Relaxed structures from a DFT study of P on In's site in free-standing monolayer InSe

They can include metastable forms and reference structures, such as a clean host or a free molecule. Learned potentials proposed many of the starting structures, and made any amorphous part.

A slab (In71PSe72, charge -1, net moment 1 μB), relaxed in r2SCAN+rVV10:
144
Lattice="24.0428 0 0 -12.0214 20.8217 0 0 0 21" pbc="T T F"
Se -9.911 19.599 7.388
Se -7.957 16.133 7.485
Se 11.978 16.153 7.481
Se -5.962 19.665 7.524
Se 7.994 2.322 7.626
Se 12.029 2.315 7.624
Se 5.991 5.776 7.635
Se 10.012 5.776 7.617
Se 14.035 5.772 7.625
Se -3.981 9.214 7.641
Se 3.988 9.227 7.639
Se 7.999 9.234 7.609
Se 12.019 9.234 7.593
Se 16.043 9.228 7.61
Se -5.984 12.686 7.579
Se -1.985 12.694 7.62
Se 2.003 12.701 7.628
Se 5.997 12.705 7.6
Se 9.999 12.697 7.569
Se 14.032 12.695 7.558
Se -3.975 16.176 7.571
Se 0.017 16.188 7.607
Se 4.012 16.193 7.614
Se 7.994 16.177 7.569
Se 10.02 19.641 7.619
Se -1.98 19.67 7.606
Se 2.03 19.672 7.629
Se 6.046 19.677 7.63
Se 16.063 2.316 7.658
Se 3.927 2.371 7.683
Se 18.053 5.763 7.657
Se 0.001 9.202 7.68
Se -0.01 2.24 7.792
Se 20.111 2.337 7.757
Se -1.975 5.683 7.82
Se 1.975 5.709 7.78
In 14.037 17.298 8.665
In -7.999 13.856 8.822
In 12.018 13.87 8.808
In -6.003 17.349 8.794
In -11.882 20.61 8.832
In -8.003 20.802 8.772
In 12.04 -0.001 8.895
In 5.979 3.466 8.918
In 10.012 3.463 8.893
In 14.04 3.461 8.907
In 3.996 6.921 8.95
In 7.999 6.925 8.896
In 12.022 6.928 8.885
In 16.044 6.922 8.907
In -5.992 10.385 8.884
In -1.994 10.388 8.927
In 1.998 10.391 8.927
In 5.997 10.396 8.888
In 10.011 10.396 8.863
In 14.029 10.394 8.858
In -3.997 13.867 8.86
In 0.007 13.875 8.892
In 4.009 13.876 8.885
In 8.007 13.875 8.856
In -1.992 17.349 8.867
In 10.013 17.31 8.857
In 2.015 17.351 8.891
In 6.027 17.354 8.885
In -4.003 20.815 8.869
In 4.045 20.815 8.918
In 18.065 3.463 8.966
In 0.005 6.921 9.047
In 20.044 6.915 8.965
In 8.046 20.813 8.966
In 1.937 3.406 9.15
In -1.946 3.385 9.195
P 0.404 0.285 11.301
In 13.968 17.307 11.438
In 4.017 0.038 11.545
In 10.013 10.411 11.646
In 14.021 10.414 11.641
In -8.032 13.909 11.607
In -4.016 13.894 11.643
In 8.024 13.918 11.64
In 12.008 13.892 11.593
In -6.028 17.368 11.579
In 10.036 17.452 11.637
In 7.991 0 11.657
In 12.026 0.002 11.679
In 16.068 -0.001 11.704
In 20.126 -0.001 11.748
In 5.963 3.473 11.703
In 10.006 3.465 11.677
In 14.03 3.465 11.692
In 18.063 3.474 11.749
In 8.001 6.932 11.681
In 12.018 6.937 11.669
In 16.032 6.938 11.691
In -4.023 6.98 11.741
In 3.997 6.961 11.728
In -6.022 10.438 11.667
In -2.006 10.421 11.713
In 2.003 10.421 11.713
In 6.013 10.43 11.671
In 0 13.895 11.676
In 4.015 13.895 11.669
In -2.009 17.36 11.651
In 2.011 17.361 11.675
In 6.035 17.369 11.672
In 0.006 6.945 11.83
In -1.872 3.425 12.012
In 1.805 3.368 11.953
Se -10.225 19.744 12.511
Se 12.043 16.203 12.847
Se -8.072 16.258 12.826
Se 10.212 19.751 12.8
Se 8 2.305 12.941
Se 10.017 5.783 12.948
Se 8.02 9.26 12.936
Se 12.02 9.263 12.925
Se 16.015 9.274 12.936
Se 10.027 12.734 12.898
Se 14.014 12.745 12.882
Se -6.042 12.772 12.914
Se -2.019 12.763 12.947
Se 6.033 12.752 12.932
Se -4.042 16.218 12.894
Se -0.009 16.214 12.941
Se 4.019 16.207 12.94
Se 8.051 16.217 12.919
Se -6.056 19.652 12.891
Se -2.02 19.668 12.931
Se 4.008 2.245 12.971
Se 12.012 2.313 12.955
Se 16.019 2.313 12.979
Se 2.056 5.843 13.048
Se 6.019 5.784 12.981
Se 14.014 5.788 12.956
Se 18.009 5.805 13.005
Se -4.041 9.321 12.986
Se -0.002 9.317 13.023
Se 4.03 9.3 12.979
Se 2.008 12.757 12.956
Se 2.009 19.669 12.953
Se 6.04 19.657 12.973
Se 20.001 2.292 13.061
Se -2.065 5.884 13.061
Se -0.023 2.705 13.612

A slab (In71PSe72, charge -1, net moment 1 μB), relaxed in r2SCAN+rVV10:
144
Lattice="24.0428 0 0 -12.0214 20.8217 0 0 0 21" pbc="T T F"
Se 9.914 19.603 7.383
Se 7.961 16.135 7.488
Se 12.067 16.155 7.481
Se 5.965 19.667 7.526
Se 12.018 2.317 7.628
Se 16.052 2.325 7.628
Se 10.011 5.774 7.629
Se 14.035 5.779 7.621
Se 18.056 5.779 7.639
Se -3.983 9.227 7.644
Se 3.985 9.215 7.647
Se 8.003 9.23 7.613
Se 12.028 9.236 7.596
Se 16.048 9.236 7.612
Se -5.992 12.705 7.602
Se -1.999 12.702 7.632
Se 1.99 12.694 7.624
Se 5.988 12.687 7.582
Se 10.014 12.696 7.558
Se 14.047 12.7 7.57
Se -7.989 16.178 7.569
Se -4.007 16.194 7.615
Se -0.012 16.189 7.61
Se 3.978 16.177 7.572
Se -10.014 19.642 7.617
Se -6.039 19.678 7.628
Se -2.025 19.674 7.631
Se 1.985 19.672 7.608
Se 7.984 2.318 7.66
Se 20.119 2.374 7.689
Se 5.993 5.766 7.661
Se 0.003 9.202 7.685
Se 0.014 2.241 7.795
Se 3.935 2.341 7.761
Se -1.971 5.71 7.787
Se 1.977 5.683 7.828
In 10.011 17.305 8.664
In 8.003 13.857 8.823
In 12.029 13.873 8.808
In 6.005 17.351 8.795
In 11.888 20.609 8.829
In 8.008 20.803 8.773
In 12.007 0.001 8.898
In 10.006 3.463 8.91
In 14.035 3.465 8.896
In 18.066 3.469 8.922
In 8.002 6.924 8.91
In 12.024 6.93 8.888
In 16.048 6.927 8.9
In -5.992 10.397 8.891
In -1.993 10.392 8.932
In 1.997 10.389 8.932
In 5.996 10.387 8.888
In 10.018 10.396 8.86
In 14.036 10.399 8.865
In -8.002 13.877 8.857
In -4.004 13.878 8.887
In -0.002 13.876 8.895
In 4.001 13.868 8.863
In 14.034 17.312 8.855
In -6.022 17.356 8.884
In -2.011 17.353 8.892
In 1.996 17.35 8.869
In -4.04 20.817 8.918
In 4.008 20.818 8.872
In 5.982 3.465 8.969
In -3.992 6.922 8.956
In 4.002 6.916 8.971
In -8.04 20.815 8.964
In -0.002 6.923 9.053
In -1.932 3.405 9.155
In 1.948 3.384 9.203
P 23.636 0.291 11.295
In 10.081 17.318 11.437
In 20.029 0.039 11.546
In 10.026 10.417 11.644
In 14.033 10.415 11.648
In -8.02 13.92 11.641
In 4.02 13.896 11.646
In 8.038 13.912 11.609
In 12.038 13.896 11.594
In 6.031 17.37 11.58
In -10.031 17.456 11.635
In 3.924 0 11.746
In 7.98 0.001 11.705
In 12.021 0.004 11.682
In 16.056 0.003 11.66
In 10.016 3.467 11.694
In 14.041 3.467 11.68
In 18.081 3.477 11.706
In 8.015 6.941 11.695
In 12.028 6.939 11.672
In 16.045 6.935 11.684
In -3.993 6.962 11.735
In 4.026 6.979 11.747
In -6.008 10.433 11.675
In -1.998 10.422 11.718
In 2.009 10.423 11.718
In 6.026 10.44 11.672
In -4.011 13.897 11.671
In 0.005 13.896 11.679
In -6.03 17.371 11.671
In -2.006 17.362 11.677
In 2.014 17.361 11.653
In 5.985 3.476 11.752
In -0.003 6.948 11.836
In -1.802 3.368 11.959
In 1.872 3.421 12.02
Se 10.231 19.751 12.519
Se 12.004 16.208 12.846
Se 8.08 16.264 12.823
Se -10.211 19.759 12.79
Se 16.045 2.307 12.945
Se 8.032 9.276 12.94
Se 12.027 9.266 12.928
Se 16.026 9.264 12.939
Se 10.033 12.748 12.884
Se 14.019 12.739 12.899
Se -6.029 12.755 12.934
Se 6.047 12.775 12.916
Se -8.047 16.221 12.918
Se -4.015 16.209 12.942
Se 0.014 16.216 12.943
Se 4.046 16.22 12.897
Se 2.024 19.67 12.932
Se 6.06 19.653 12.893
Se 20.035 2.246 12.972
Se 8.028 2.313 12.982
Se 12.035 2.315 12.957
Se 6.039 5.806 13.01
Se 10.033 5.79 12.959
Se 14.029 5.785 12.951
Se 18.026 5.787 12.986
Se -4.027 9.302 12.984
Se 0.006 9.32 13.029
Se 4.045 9.322 12.99
Se -2.004 12.76 12.959
Se 2.024 12.765 12.95
Se -6.034 19.658 12.974
Se -2.004 19.671 12.954
Se 4.047 2.292 13.063
Se -2.052 5.844 13.054
Se 2.067 5.882 13.066
Se 0.023 2.695 13.617

A slab (In71PSe72, charge -1, net moment 1 μB), relaxed in r2SCAN+rVV10:
144
Lattice="24.0428 0 0 -12.0214 20.8217 0 0 0 21" pbc="T T F"
Se -9.95 19.628 7.675
Se 8.028 2.32 7.811
Se 12.039 2.314 7.839
Se 4.001 2.385 7.758
Se 2.002 5.803 7.839
Se 6.017 5.808 7.821
Se 10.027 5.79 7.829
Se 14.037 5.78 7.845
Se -3.997 9.243 7.849
Se 16.034 9.247 7.841
Se 4.011 9.272 7.834
Se 8.021 9.266 7.834
Se 12.025 9.258 7.84
Se -6.006 12.713 7.839
Se -1.994 12.721 7.839
Se 2.012 12.733 7.849
Se 14.024 12.727 7.844
Se -7.998 16.166 7.756
Se -3.991 16.188 7.819
Se 0.017 16.198 7.841
Se -5.957 19.65 7.755
Se -1.978 19.669 7.823
Se 16.051 2.308 7.869
Se 20.066 2.303 7.905
Se -1.988 5.76 7.876
Se 18.049 5.771 7.866
Se 0.003 9.25 7.858
Se 6.019 12.739 7.857
Se 10.014 12.735 7.855
Se 4.029 16.21 7.879
Se 8.023 16.212 7.874
Se 11.983 16.211 7.879
Se 2.027 19.669 7.858
Se 6.055 19.673 7.922
Se 0.022 2.341 7.956
Se 10.041 19.674 7.958
In 4.03 0.027 8.931
In 0.143 -0.001 9.086
In 8.024 -0.001 9.079
In 12.037 0.001 9.117
In 6.009 3.478 9.072
In 10.026 3.472 9.098
In 14.042 3.466 9.125
In -3.985 6.929 9.14
In 0.005 6.933 9.149
In 8.019 6.949 9.102
In 12.03 6.941 9.111
In 16.044 6.934 9.124
In 4.005 6.955 9.107
In -6.002 10.401 9.117
In -2 10.409 9.125
In 2.007 10.415 9.122
In 6.015 10.42 9.115
In 10.021 10.421 9.117
In 14.033 10.413 9.113
In -8.009 13.899 9.101
In -4.003 13.88 9.104
In 0.004 13.885 9.118
In 4.014 13.89 9.135
In 8.019 13.907 9.143
In 12.022 13.893 9.128
In -6.028 17.342 9.054
In -9.996 17.366 9.056
In -1.996 17.354 9.098
In 2.014 17.357 9.133
In 20.07 0.018 9.247
In 2.058 3.52 9.193
In 18.059 3.458 9.157
In 6.039 17.353 9.182
In 10.011 17.36 9.245
In 4.03 20.819 9.156
In 22.026 3.481 9.254
P 12.059 19.624 11.297
In 3.984 0.08 11.702
In -6.049 17.345 11.844
In 14.039 17.288 11.827
In 7.97 0 11.865
In 12.002 0 11.901
In 5.988 3.473 11.859
In 10.013 3.467 11.882
In 14.032 3.464 11.909
In 18.063 3.455 11.942
In -3.983 6.927 11.925
In 0 6.927 11.939
In 3.988 6.939 11.891
In 8.012 6.939 11.885
In 12.025 6.937 11.895
In 16.04 6.934 11.907
In -6.007 10.405 11.899
In -2.007 10.414 11.909
In 2.002 10.413 11.906
In 6.006 10.407 11.897
In 10.017 10.412 11.9
In 14.031 10.408 11.896
In -8.014 13.895 11.892
In -4.014 13.889 11.887
In -0.006 13.887 11.903
In 4.004 13.883 11.919
In 8.003 13.892 11.93
In 12.015 13.879 11.91
In -2.015 17.358 11.88
In 1.996 17.355 11.917
In 4.007 20.814 11.939
In -1.913 3.407 12.037
In 1.912 3.437 11.977
In 6.028 17.344 11.973
In 9.987 17.391 12.028
In 8.074 20.804 12.034
Se -10.233 19.789 12.768
Se 0.029 2.191 13.135
Se 4.019 2.288 13.131
Se 7.998 2.312 13.136
Se 6.009 5.779 13.148
Se -4.032 16.217 13.137
Se -6.115 19.681 13.075
Se 12.01 2.316 13.17
Se 16.022 2.318 13.198
Se -2.002 5.804 13.224
Se 2.022 5.807 13.201
Se 10.015 5.779 13.16
Se 14.024 5.784 13.176
Se 18.034 5.79 13.191
Se 8.014 9.247 13.169
Se 12.024 9.25 13.17
Se -4.009 9.261 13.183
Se -0.001 9.27 13.183
Se 4.008 9.254 13.173
Se 16.03 9.252 13.177
Se -6.012 12.726 13.161
Se -2.015 12.738 13.174
Se 1.991 12.728 13.183
Se 5.998 12.704 13.186
Se 10.016 12.713 13.186
Se 14.035 12.718 13.167
Se -7.99 16.188 13.197
Se -0.024 16.202 13.175
Se 3.982 16.189 13.202
Se 12.059 16.18 13.18
Se -2.048 19.672 13.154
Se 1.971 19.668 13.192
Se 5.98 19.661 13.231
Se 20.029 2.329 13.257
Se 7.97 16.136 13.28
Se 9.982 19.644 13.325

A slab (In71PSe72, charge -2), relaxed in r2SCAN+rVV10:
144
Lattice="24.0428 0 0 -12.0214 20.8217 0 0 0 21" pbc="T T F"
Se -9.889 19.634 7.374
Se 4.012 2.394 7.622
Se 8.031 2.311 7.714
Se 1.998 5.818 7.718
Se 6.02 5.812 7.724
Se 10.028 5.795 7.748
Se 4.011 9.275 7.745
Se -5.938 19.615 7.684
Se -1.976 19.661 7.739
Se 12.037 2.314 7.755
Se 16.041 2.312 7.778
Se -0.004 2.397 7.784
Se -2.008 5.779 7.762
Se 14.032 5.789 7.77
Se 18.037 5.772 7.791
Se -4.017 9.261 7.779
Se -0.006 9.261 7.77
Se 8.026 9.276 7.76
Se 12.03 9.274 7.78
Se 16.022 9.263 7.782
Se -2.01 12.728 7.776
Se 2.008 12.738 7.772
Se 6.014 12.737 7.776
Se 10.025 12.749 7.79
Se -6.045 12.753 7.82
Se 14.028 12.76 7.832
Se -8.117 16.248 7.778
Se -4.025 16.19 7.782
Se 0.007 16.197 7.77
Se 4.02 16.215 7.799
Se 7.978 16.196 7.798
Se 11.957 16.234 7.843
Se 9.988 19.649 7.771
Se 2.029 19.665 7.773
Se 20.051 2.268 7.857
Se 6.082 19.687 7.909
In -11.865 20.809 8.728
In 3.998 0.006 8.767
In 2.055 3.513 9.047
In 6.003 3.471 8.963
In 10.018 3.469 9.008
In 14.04 3.468 9.041
In -0.003 6.931 9.038
In 3.999 6.95 9.004
In 8.015 6.954 9.016
In 12.026 6.953 9.036
In -2.008 10.413 9.049
In 2.006 10.416 9.033
In 6.012 10.425 9.035
In 0 13.885 9.045
In -6.099 17.321 9.018
In -2.012 17.352 9.025
In -4.002 20.811 8.993
In 0.016 20.816 9.03
In 16.047 0.004 9.082
In 18.049 3.45 9.079
In 22.013 3.494 9.144
In -3.994 6.937 9.053
In 16.038 6.944 9.051
In -6.02 10.427 9.057
In 10.022 10.443 9.05
In 14.029 10.439 9.068
In -4.015 13.886 9.06
In 4.017 13.896 9.057
In 8.015 13.9 9.082
In 12.013 13.935 9.096
In -8.039 14.001 9.089
In 6.023 17.348 9.142
In 2.011 17.355 9.059
In 9.947 17.365 9.177
In 13.804 17.619 9.158
In 8.119 20.808 9.25
P 12.25 19.386 10.772
In -8.085 20.812 11.546
In 5.963 3.438 11.747
In 1.887 3.39 11.827
In 9.997 3.46 11.791
In 14.025 3.465 11.825
In -3.98 6.908 11.839
In 0.001 6.909 11.828
In 3.978 6.916 11.788
In 7.998 6.931 11.798
In 12.016 6.944 11.819
In 16.033 6.938 11.834
In -5.997 10.384 11.837
In -1.999 10.399 11.833
In 2.009 10.405 11.817
In 6.007 10.412 11.818
In 10.015 10.429 11.834
In -3.995 13.875 11.844
In 0.008 13.879 11.83
In 4.021 13.89 11.844
In -6.025 17.298 11.819
In -1.988 17.351 11.806
In 2.025 17.351 11.845
In -4.062 20.805 11.776
In -0.027 20.814 11.815
In -1.925 3.399 11.924
In 18.05 3.442 11.861
In 14.027 10.427 11.85
In -7.976 13.887 11.888
In 8.02 13.936 11.869
In 12.003 13.927 11.876
In -9.762 17.105 11.862
In 6.084 17.344 11.931
In 3.991 20.813 11.858
In 10.17 17.68 11.953
In 8.182 20.752 12.065
Se -10.319 19.709 12.484
Se 0.005 2.087 12.919
Se 3.986 2.226 12.972
Se 7.981 2.304 13.039
Se 5.993 5.748 13.042
Se -6.132 19.679 12.971
Se 11.997 2.315 13.079
Se 16.004 2.322 13.123
Se -1.989 5.789 13.129
Se 2.011 5.757 13.076
Se 10.003 5.772 13.073
Se 14.014 5.784 13.097
Se 18.03 5.787 13.106
Se -3.994 9.233 13.108
Se 0.012 9.244 13.088
Se 4.008 9.23 13.078
Se 8.007 9.236 13.086
Se 12.016 9.248 13.105
Se 16.029 9.248 13.117
Se -5.971 12.679 13.125
Se -1.987 12.714 13.111
Se 2.007 12.714 13.099
Se 6.007 12.703 13.107
Se 10.011 12.712 13.131
Se 14.029 12.729 13.125
Se -3.971 16.202 13.094
Se 0.004 16.194 13.099
Se 4.002 16.185 13.133
Se 12.094 16.218 13.127
Se -2.053 19.67 13.074
Se 1.953 19.667 13.114
Se 5.948 19.68 13.138
Se 20.026 2.35 13.169
Se 8.071 16.181 13.15
Se -7.806 16.086 13.351
Se 9.786 19.574 13.626

A slab (In71PSe72, charge -2), relaxed in r2SCAN+rVV10:
144
Lattice="24.0428 0 0 -12.0214 20.8217 0 0 0 21" pbc="T T F"
Se -9.877 19.591 7.309
Se -7.974 16.151 7.505
Se -5.95 19.667 7.501
Se 8.013 2.321 7.591
Se 12.048 2.315 7.622
Se 3.945 2.352 7.604
Se 5.997 5.788 7.584
Se 10.023 5.781 7.596
Se 14.043 5.771 7.63
Se -3.991 9.227 7.638
Se 8.005 9.248 7.596
Se 12.022 9.242 7.595
Se 16.041 9.231 7.62
Se 3.999 9.266 7.601
Se -5.999 12.701 7.588
Se -1.988 12.706 7.617
Se 2.012 12.725 7.629
Se 6.011 12.738 7.607
Se 10.003 12.714 7.589
Se 14.021 12.711 7.577
Se -3.973 16.18 7.566
Se 0.031 16.199 7.617
Se 11.942 16.184 7.571
Se -1.963 19.672 7.598
Se 2.063 19.675 7.648
Se 16.083 2.313 7.684
Se -0.02 2.35 7.658
Se 18.056 5.748 7.675
Se 1.99 5.807 7.665
Se -0.005 9.228 7.653
Se 4.042 16.217 7.654
Se 8.04 16.228 7.69
Se 10.09 19.675 7.736
Se -1.985 5.693 7.824
Se 6.118 19.697 7.763
Se 20.124 2.296 7.856
In -10.016 17.352 8.683
In -8.01 13.877 8.838
In 12.012 13.884 8.849
In -6.001 17.366 8.788
In -11.75 20.778 8.764
In -8.014 20.805 8.755
In -4.001 20.818 8.847
In 12.057 -0.001 8.893
In 5.97 3.467 8.854
In 10.017 3.465 8.871
In 14.054 3.459 8.917
In 7.995 6.925 8.864
In 12.024 6.93 8.878
In 16.052 6.92 8.915
In 4.004 6.952 8.912
In -5.994 10.397 8.888
In -1.994 10.393 8.919
In 2.001 10.399 8.906
In 5.999 10.415 8.873
In 10.01 10.405 8.865
In 14.028 10.404 8.865
In -4 13.875 8.859
In 0.007 13.881 8.892
In 4.017 13.89 8.903
In 8.017 13.888 8.894
In -1.99 17.353 8.864
In 2.028 17.358 8.915
In 16.086 0.001 8.967
In 1.959 3.505 9.033
In 18.079 3.457 9.013
In -3.998 6.925 8.968
In 0.018 6.936 9.021
In 6.039 17.363 8.985
In 10.042 17.381 9.032
In 8.138 20.805 9.148
In -1.899 3.39 9.215
P 0.494 0.498 11.183
In 13.914 17.4 11.457
In -8.029 20.778 11.535
In 7.981 0 11.635
In 5.924 3.458 11.637
In 7.981 6.916 11.648
In 10.005 10.406 11.648
In 14.018 10.419 11.649
In -4.018 13.887 11.642
In 11.998 13.898 11.632
In 15.986 13.943 11.623
In -6.025 17.371 11.574
In -2.02 17.359 11.648
In 12.018 -0.001 11.676
In 9.994 3.464 11.655
In 14.032 3.463 11.701
In 3.938 6.913 11.695
In 12.013 6.935 11.661
In 16.036 6.934 11.699
In -4.025 6.985 11.742
In -1.999 10.4 11.706
In 1.995 10.398 11.694
In 5.987 10.402 11.656
In -6.028 10.451 11.672
In -0.009 13.886 11.675
In 4.005 13.883 11.689
In 7.997 13.879 11.673
In 2.002 17.356 11.7
In 4.029 20.817 11.748
In 1.703 2.95 11.766
In 18.071 3.458 11.794
In 0.052 6.884 11.809
In 6.022 17.36 11.77
In 9.999 17.493 11.832
In 8.194 20.749 11.945
In -1.847 3.398 12.045
Se -10.32 19.853 12.489
Se -8.1 16.307 12.81
Se 4.004 2.199 12.901
Se 7.977 2.314 12.898
Se 11.996 2.316 12.944
Se 2.053 5.699 12.935
Se 6.001 5.764 12.927
Se 10.005 5.781 12.925
Se 8.006 9.24 12.915
Se 12.016 9.257 12.923
Se 16.013 9.275 12.939
Se -2.025 12.747 12.941
Se 1.99 12.733 12.95
Se 6.002 12.703 12.948
Se 10.02 12.712 12.924
Se 14.015 12.74 12.902
Se -6.057 12.79 12.913
Se -4.045 16.207 12.892
Se -0.03 16.204 12.944
Se 12.069 16.191 12.898
Se -6.027 19.635 12.895
Se -2.031 19.671 12.919
Se 16.003 2.319 13.015
Se 14.006 5.792 12.957
Se 18.008 5.812 13.02
Se -2.063 5.895 13.035
Se -4.048 9.332 12.985
Se 0 9.283 12.995
Se 4.013 9.263 12.952
Se 8.001 16.13 12.992
Se 3.979 16.179 12.987
Se 1.974 19.665 12.977
Se 5.978 19.656 13.042
Se 20.011 2.307 13.114
Se 9.971 19.553 13.307
Se -0.004 2.823 13.691

A slab (In71PSe72, charge -2), relaxed in HSE06:
144
Lattice="24.2335 0 0 -12.1167 20.9868 0 0 0 21" pbc="T T F"
Se -9.961 19.753 7.345
Se -8.036 16.279 7.495
Se -5.986 19.816 7.489
Se 8.075 2.343 7.59
Se 12.143 2.336 7.618
Se 3.981 2.371 7.594
Se 6.038 5.84 7.592
Se 10.099 5.828 7.594
Se 14.153 5.818 7.626
Se -4.021 9.304 7.63
Se 4.029 9.339 7.603
Se 8.067 9.323 7.595
Se 12.116 9.316 7.591
Se 16.167 9.305 7.611
Se -6.044 12.803 7.577
Se -1.999 12.808 7.608
Se 2.032 12.827 7.629
Se 6.059 12.842 7.605
Se 10.082 12.817 7.587
Se 14.131 12.813 7.572
Se -3.999 16.308 7.557
Se 0.036 16.329 7.611
Se 12.035 16.316 7.575
Se -1.972 19.828 7.587
Se 2.081 19.833 7.643
Se 16.21 2.333 7.682
Se -0.027 2.361 7.661
Se 2.006 5.842 7.699
Se 18.199 5.795 7.672
Se 0.001 9.302 7.655
Se 4.078 16.349 7.654
Se 8.107 16.363 7.693
Se -1.998 5.751 7.811
Se 10.19 19.843 7.774
Se 6.169 19.856 7.766
Se 20.28 2.313 7.856
In 14.142 17.475 8.667
In -8.051 20.976 8.726
In 6.014 3.496 8.833
In 10.096 3.495 8.848
In 8.057 6.982 8.845
In 10.088 10.489 8.841
In 14.139 10.486 8.838
In -8.071 13.985 8.806
In -4.027 13.983 8.828
In 12.106 13.995 8.827
In -6.044 17.498 8.758
In -2.001 17.492 8.834
In -11.831 20.964 8.784
In -4.024 20.983 8.815
In 12.155 0.001 8.865
In 16.215 0.003 8.944
In 14.165 3.488 8.892
In -4.027 6.983 8.94
In 4.038 7.015 8.916
In 12.118 6.986 8.853
In 16.178 6.977 8.887
In -6.042 10.48 8.857
In -2.006 10.478 8.892
In 2.019 10.484 8.89
In 6.045 10.5 8.85
In 0.01 13.993 8.866
In 4.051 14.003 8.881
In 8.08 14.002 8.871
In 2.048 17.498 8.89
In 1.973 3.517 9.018
In 18.221 3.485 8.991
In 0.011 6.996 9.019
In 6.09 17.505 8.968
In 10.122 17.52 9.026
In 8.198 20.976 9.142
In -1.925 3.436 9.186
P 0.503 0.415 11.235
In 14.045 17.5 11.453
In -8.037 20.941 11.516
In 8.061 -0.001 11.617
In 5.961 3.486 11.63
In 10.07 3.493 11.645
In 8.041 6.971 11.642
In 6.035 10.492 11.647
In 10.084 10.488 11.638
In 14.129 10.5 11.635
In -4.047 13.997 11.625
In 12.094 14.007 11.625
In 16.123 14.039 11.605
In -6.066 17.497 11.559
In -2.031 17.498 11.633
In 12.117 0.001 11.662
In 1.688 2.828 11.725
In 14.142 3.493 11.691
In 3.959 6.987 11.713
In 12.106 6.99 11.65
In 16.161 6.992 11.686
In -4.057 7.051 11.728
In -6.074 10.532 11.654
In -2.013 10.493 11.693
In 2.013 10.489 11.694
In -0.008 14 11.664
In 4.037 13.997 11.681
In 8.058 13.988 11.664
In 2.018 17.496 11.69
In 4.055 20.983 11.739
In 18.213 3.488 11.787
In 0.062 6.953 11.821
In 6.068 17.498 11.768
In 10.066 17.619 11.842
In -1.875 3.469 12.032
In 8.241 20.911 11.954
Se -10.308 19.965 12.463
Se -8.142 16.411 12.784
Se 4.033 2.2 12.874
Se 8.037 2.328 12.861
Se 12.09 2.335 12.911
Se 2.069 5.778 12.923
Se 6.047 5.808 12.899
Se 10.084 5.827 12.894
Se 14.117 5.84 12.923
Se 8.07 9.315 12.884
Se 12.112 9.33 12.89
Se -4.079 9.413 12.949
Se 4.051 9.362 12.935
Se 16.141 9.35 12.904
Se 2.006 12.845 12.922
Se 6.05 12.808 12.92
Se 10.1 12.812 12.892
Se 14.131 12.839 12.867
Se -6.097 12.885 12.877
Se -2.041 12.855 12.908
Se -4.068 16.333 12.855
Se -0.028 16.336 12.911
Se 12.166 16.316 12.875
Se -6.047 19.779 12.86
Se -2.038 19.826 12.886
Se 1.987 19.823 12.947
Se 16.127 2.339 12.984
Se 18.151 5.864 12.983
Se -2.087 5.968 13.014
Se -0.004 9.379 12.971
Se 8.052 16.247 12.973
Se 4.007 16.31 12.959
Se 6.008 19.811 13.021
Se 20.174 2.335 13.083
Se 9.989 19.674 13.323
Se -0.002 2.932 13.655
